Relaxed structures from a DFT study of SiN(C(CH3)(NCH3))(CH3) adsorbed on Rh(111)

They can include metastable forms and reference structures, such as a clean host or a free molecule. Learned potentials proposed many of the starting structures, and made any amorphous part.

A slab (C4H9N2Rh64Si), relaxed in rev-vdW-DF2 with the first 32 atoms held:
80
Lattice="10.7803 0 0 -5.3901 9.336 0 0 0 25" pbc="T T F"
Rh 0 1.556 6
Rh 2.695 1.556 6
Rh 5.39 1.556 6
Rh 8.085 1.556 6
Rh -1.347 3.89 6
Rh 1.347 3.89 6
Rh 4.043 3.89 6
Rh 6.738 3.89 6
Rh -2.695 6.224 6
Rh 0 6.224 6
Rh 2.695 6.224 6
Rh 5.39 6.224 6
Rh -4.043 8.558 6
Rh -1.348 8.558 6
Rh 1.348 8.558 6
Rh 4.043 8.558 6
Rh 1.347 0.778 8.2
Rh 4.043 0.778 8.2
Rh 6.738 0.778 8.2
Rh 9.433 0.778 8.2
Rh 0 3.112 8.2
Rh 2.695 3.112 8.2
Rh 5.39 3.112 8.2
Rh 8.085 3.112 8.2
Rh -1.347 5.446 8.2
Rh 1.347 5.446 8.2
Rh 4.043 5.446 8.2
Rh 6.738 5.446 8.2
Rh -2.695 7.78 8.2
Rh 0 7.78 8.2
Rh 2.695 7.78 8.2
Rh 5.39 7.78 8.2
Rh -1.346 7.018 10.337
Rh 4.034 7.017 10.34
Rh 5.379 0.008 10.367
Rh 8.084 0.007 10.368
Rh 1.341 2.331 10.365
Rh 4.035 2.334 10.366
Rh 9.427 2.332 10.366
Rh 6.733 2.355 10.395
Rh -0.012 4.669 10.364
Rh 2.696 4.669 10.363
Rh 5.405 4.661 10.396
Rh 8.058 4.653 10.389
Rh 1.342 7.007 10.361
Rh 6.732 6.998 10.376
Rh -2.712 9.322 10.384
Rh 5.394 9.323 10.379
Rh 0 1.549 12.542
Rh 2.677 1.549 12.538
Rh 5.378 1.569 12.519
Rh 8.093 1.568 12.529
Rh -1.335 3.862 12.538
Rh 1.337 3.882 12.526
Rh 4.003 3.872 12.539
Rh -2.558 6.168 12.505
Rh 0.021 6.235 12.532
Rh 2.653 6.23 12.532
Rh 5.237 6.182 12.526
Rh -1.329 8.569 12.536
Rh 1.336 8.569 12.529
Rh 3.998 8.575 12.53
Rh -4.051 8.586 12.662
Rh 6.725 3.945 12.853
Si 6.737 6.75 14.087
H 5.756 1.94 14.711
N 6.685 3.809 14.966
H 7.426 1.839 15.316
C 6.489 2.418 15.391
N 6.898 6.047 15.701
C 6.886 4.694 15.926
H 6.072 2.333 16.405
H -3.828 8.019 16.381
C -3.687 7.008 16.793
H -2.667 6.961 17.207
C 7.134 4.247 17.349
H 7.694 3.307 17.369
H 6.359 6.867 17.599
H 6.188 4.094 17.893
H 7.715 4.994 17.899

A slab (C4H9N2Rh64Si), relaxed in rev-vdW-DF2 with the first 32 atoms held:
80
Lattice="10.7803 0 0 -5.3901 9.336 0 0 0 25" pbc="T T F"
Rh 0 1.556 6
Rh 2.695 1.556 6
Rh 5.39 1.556 6
Rh 8.085 1.556 6
Rh -1.347 3.89 6
Rh 1.347 3.89 6
Rh 4.043 3.89 6
Rh 6.738 3.89 6
Rh -2.695 6.224 6
Rh 0 6.224 6
Rh 2.695 6.224 6
Rh 5.39 6.224 6
Rh -4.043 8.558 6
Rh -1.348 8.558 6
Rh 1.348 8.558 6
Rh 4.043 8.558 6
Rh 1.347 0.778 8.2
Rh 4.043 0.778 8.2
Rh 6.738 0.778 8.2
Rh 9.433 0.778 8.2
Rh 0 3.112 8.2
Rh 2.695 3.112 8.2
Rh 5.39 3.112 8.2
Rh 8.085 3.112 8.2
Rh -1.347 5.446 8.2
Rh 1.347 5.446 8.2
Rh 4.043 5.446 8.2
Rh 6.738 5.446 8.2
Rh -2.695 7.78 8.2
Rh 0 7.78 8.2
Rh 2.695 7.78 8.2
Rh 5.39 7.78 8.2
Rh -1.356 7.02 10.348
Rh 5.376 0.004 10.368
Rh 8.089 0.004 10.366
Rh 1.347 2.332 10.354
Rh 4.034 2.333 10.362
Rh 6.732 2.35 10.374
Rh 9.432 2.331 10.364
Rh -0.007 4.673 10.358
Rh 2.693 4.673 10.359
Rh 5.395 4.674 10.365
Rh 8.072 4.671 10.357
Rh -4.049 7.022 10.413
Rh 1.342 7.01 10.364
Rh 4.043 7.019 10.352
Rh -5.381 9.323 10.398
Rh -2.719 9.32 10.408
Rh -0.022 1.569 12.516
Rh 2.701 1.565 12.512
Rh 5.385 1.561 12.532
Rh 8.069 1.568 12.533
Rh -1.338 3.868 12.529
Rh 1.342 3.897 12.513
Rh 4.018 3.872 12.536
Rh -2.553 6.162 12.535
Rh 0.027 6.232 12.536
Rh 2.655 6.228 12.532
Rh 5.245 6.175 12.546
Rh -1.327 8.563 12.54
Rh 1.336 8.57 12.533
Rh 3.991 8.569 12.536
Rh 6.731 3.893 12.566
Rh -4.062 8.634 12.969
Si 6.751 6.59 14.128
H 0.245 1.655 14.715
H 1.991 1.838 15.038
N -4.121 9.179 15.046
C 1.091 1.263 15.323
N -3.944 7.017 15.831
C -3.998 8.359 16.07
H 0.839 1.474 16.372
H 6.971 5.016 16.38
C 6.994 6.001 16.867
H -2.82 6.093 17.387
C -3.905 8.837 17.496
H 2.193 0.335 17.582
H 6.175 6.034 17.601
H -4.885 9.184 17.859
H -3.567 8.035 18.159

A slab (C4H9N2Rh64Si), relaxed in rev-vdW-DF2 with the first 32 atoms held:
80
Lattice="10.7803 0 0 -5.3901 9.336 0 0 0 25" pbc="T T F"
Rh 0 1.556 6
Rh 2.695 1.556 6
Rh 5.39 1.556 6
Rh 8.085 1.556 6
Rh -1.347 3.89 6
Rh 1.347 3.89 6
Rh 4.043 3.89 6
Rh 6.738 3.89 6
Rh -2.695 6.224 6
Rh 0 6.224 6
Rh 2.695 6.224 6
Rh 5.39 6.224 6
Rh -4.043 8.558 6
Rh -1.348 8.558 6
Rh 1.348 8.558 6
Rh 4.043 8.558 6
Rh 1.347 0.778 8.2
Rh 4.043 0.778 8.2
Rh 6.738 0.778 8.2
Rh 9.433 0.778 8.2
Rh 0 3.112 8.2
Rh 2.695 3.112 8.2
Rh 5.39 3.112 8.2
Rh 8.085 3.112 8.2
Rh -1.347 5.446 8.2
Rh 1.347 5.446 8.2
Rh 4.043 5.446 8.2
Rh 6.738 5.446 8.2
Rh -2.695 7.78 8.2
Rh 0 7.78 8.2
Rh 2.695 7.78 8.2
Rh 5.39 7.78 8.2
Rh 6.718 7.001 10.348
Rh 2.686 0.011 10.356
Rh 5.392 0.002 10.364
Rh 1.345 2.327 10.365
Rh 4.026 2.332 10.374
Rh 6.736 2.329 10.366
Rh 9.418 2.325 10.352
Rh -0.005 4.667 10.359
Rh 2.692 4.676 10.362
Rh 5.379 4.678 10.368
Rh 8.075 4.669 10.364
Rh -1.355 7.006 10.358
Rh 1.349 7.004 10.354
Rh 4.045 7.031 10.408
Rh 2.711 9.334 10.398
Rh 5.369 9.331 10.413
Rh 5.372 1.564 12.533
Rh 8.05 1.596 12.536
Rh -0.03 1.705 12.547
Rh -1.371 3.923 12.532
Rh 1.351 3.921 12.536
Rh 4.035 3.892 12.532
Rh 6.721 3.895 12.533
Rh -2.688 6.196 12.536
Rh -0.008 6.225 12.514
Rh 2.69 6.215 12.512
Rh 5.396 6.204 12.54
Rh -3.918 8.466 12.535
Rh -1.324 8.561 12.529
Rh 1.325 8.571 12.515
Rh 2.689 1.561 12.566
Rh 3.966 8.538 12.968
Si 0.363 0.194 14.128
H 1.379 8.325 14.707
N 3.459 8.325 15.045
H 2.074 6.717 15.051
C 2.133 7.787 15.323
N 5.427 9.237 15.831
C 4.233 8.62 16.07
H 1.845 0.768 16.383
H 1.821 7.918 16.369
C 1.001 0.257 16.868
H -3.991 8.703 17.38
C 3.864 8.301 17.495
H 0.569 0.947 17.609
H 3.47 7.28 17.576
H 3.092 8.993 17.866
H 4.733 8.384 18.154

A slab (C4H9N2Rh64Si), relaxed in rev-vdW-DF2 with the first 32 atoms held:
80
Lattice="10.7803 0 0 -5.3901 9.336 0 0 0 25" pbc="T T F"
Rh 0 1.556 6
Rh 2.695 1.556 6
Rh 5.39 1.556 6
Rh 8.085 1.556 6
Rh -1.347 3.89 6
Rh 1.347 3.89 6
Rh 4.043 3.89 6
Rh 6.738 3.89 6
Rh -2.695 6.224 6
Rh 0 6.224 6
Rh 2.695 6.224 6
Rh 5.39 6.224 6
Rh -4.043 8.558 6
Rh -1.348 8.558 6
Rh 1.348 8.558 6
Rh 4.043 8.558 6
Rh 1.347 0.778 8.2
Rh 4.043 0.778 8.2
Rh 6.738 0.778 8.2
Rh 9.433 0.778 8.2
Rh 0 3.112 8.2
Rh 2.695 3.112 8.2
Rh 5.39 3.112 8.2
Rh 8.085 3.112 8.2
Rh -1.347 5.446 8.2
Rh 1.347 5.446 8.2
Rh 4.043 5.446 8.2
Rh 6.738 5.446 8.2
Rh -2.695 7.78 8.2
Rh 0 7.78 8.2
Rh 2.695 7.78 8.2
Rh 5.39 7.78 8.2
Rh 2.69 0.004 10.358
Rh 5.387 0.002 10.357
Rh 8.078 0.005 10.357
Rh 10.772 0.011 10.363
Rh -1.345 2.344 10.371
Rh 1.337 2.34 10.36
Rh 4.033 2.344 10.361
Rh 6.734 2.342 10.361
Rh -2.692 4.675 10.363
Rh -0.002 4.671 10.383
Rh 2.68 4.691 10.389
Rh 5.38 4.675 10.365
Rh -1.334 6.993 10.384
Rh 1.341 7 10.384
Rh 4.015 6.996 10.388
Rh 6.733 7.003 10.357
Rh -0.008 1.547 12.539
Rh 2.696 1.541 12.528
Rh 5.384 1.563 12.526
Rh 8.069 1.56 12.53
Rh 4.068 3.884 12.534
Rh 6.717 3.895 12.533
Rh -2.737 6.248 12.519
Rh 5.388 6.232 12.52
Rh -4.054 8.568 12.524
Rh -1.369 8.586 12.522
Rh 1.338 8.601 12.515
Rh 4.039 8.581 12.514
Rh 1.445 3.834 12.577
Rh -1.437 3.867 12.598
Rh -0.02 6.297 12.622
Rh 2.69 6.237 12.669
Si 0.035 4.408 14.252
N 2.501 6.416 14.729
H 4.531 5.962 14.925
N 0.164 6.237 14.851
H -1.921 6.208 15.074
C 3.776 6.578 15.437
C 1.39 6.659 15.379
H 4.119 7.627 15.399
H -1.187 7.793 15.394
C -1.059 6.708 15.538
H 3.708 6.238 16.483
H -1.045 6.463 16.612
C 1.376 7.349 16.715
H 0.617 8.142 16.713
H 2.341 7.812 16.936
H 1.122 6.651 17.53

A slab (C4H9N2Rh64Si), relaxed in rev-vdW-DF2 with the first 32 atoms held:
80
Lattice="10.7803 0 0 -5.3901 9.336 0 0 0 25" pbc="T T F"
Rh 0 1.556 6
Rh 2.695 1.556 6
Rh 5.39 1.556 6
Rh 8.085 1.556 6
Rh -1.347 3.89 6
Rh 1.347 3.89 6
Rh 4.043 3.89 6
Rh 6.738 3.89 6
Rh -2.695 6.224 6
Rh 0 6.224 6
Rh 2.695 6.224 6
Rh 5.39 6.224 6
Rh -4.043 8.558 6
Rh -1.348 8.558 6
Rh 1.348 8.558 6
Rh 4.043 8.558 6
Rh 1.347 0.778 8.2
Rh 4.043 0.778 8.2
Rh 6.738 0.778 8.2
Rh 9.433 0.778 8.2
Rh 0 3.112 8.2
Rh 2.695 3.112 8.2
Rh 5.39 3.112 8.2
Rh 8.085 3.112 8.2
Rh -1.347 5.446 8.2
Rh 1.347 5.446 8.2
Rh 4.043 5.446 8.2
Rh 6.738 5.446 8.2
Rh -2.695 7.78 8.2
Rh 0 7.78 8.2
Rh 2.695 7.78 8.2
Rh 5.39 7.78 8.2
Rh 1.329 6.993 10.333
Rh 2.683 0.006 10.367
Rh 5.381 0.004 10.352
Rh 10.776 0.004 10.364
Rh 4.032 2.344 10.371
Rh 6.732 2.347 10.369
Rh 9.427 2.337 10.364
Rh 1.35 2.353 10.387
Rh 0.004 4.664 10.387
Rh 2.703 4.665 10.39
Rh 5.383 4.679 10.366
Rh 8.068 4.66 10.387
Rh -1.357 6.989 10.367
Rh 4.051 6.986 10.368
Rh 6.723 6.996 10.373
Rh 2.69 9.334 10.367
Rh 2.679 1.521 12.539
Rh 5.386 1.491 12.504
Rh 8.088 1.549 12.529
Rh -0.014 1.559 12.536
Rh -1.371 3.887 12.538
Rh -2.699 6.236 12.525
Rh -0.035 6.249 12.537
Rh 2.664 6.356 12.501
Rh -4.058 8.562 12.532
Rh -1.364 8.556 12.527
Rh 1.323 8.571 12.526
Rh 4.042 8.59 12.54
Rh 1.301 3.87 12.648
Rh 6.742 3.916 12.623
Rh 4.131 3.82 12.658
Rh 5.373 6.27 12.691
N 5.476 4.042 14.239
Si 2.716 4.833 14.196
C 5.275 5.419 14.688
H 5.543 2.027 14.894
H 7.364 5.711 15.117
C 5.581 3.043 15.322
N 3.961 5.545 15.26
C 6.39 5.968 15.563
H 6.331 7.061 15.641
H 3.889 7.642 15.593
H 6.542 3.162 15.847
H 4.747 3.169 16.033
C 3.662 6.691 16.113
H 2.589 6.688 16.35
H 6.338 5.538 16.581
H 4.228 6.652 17.056
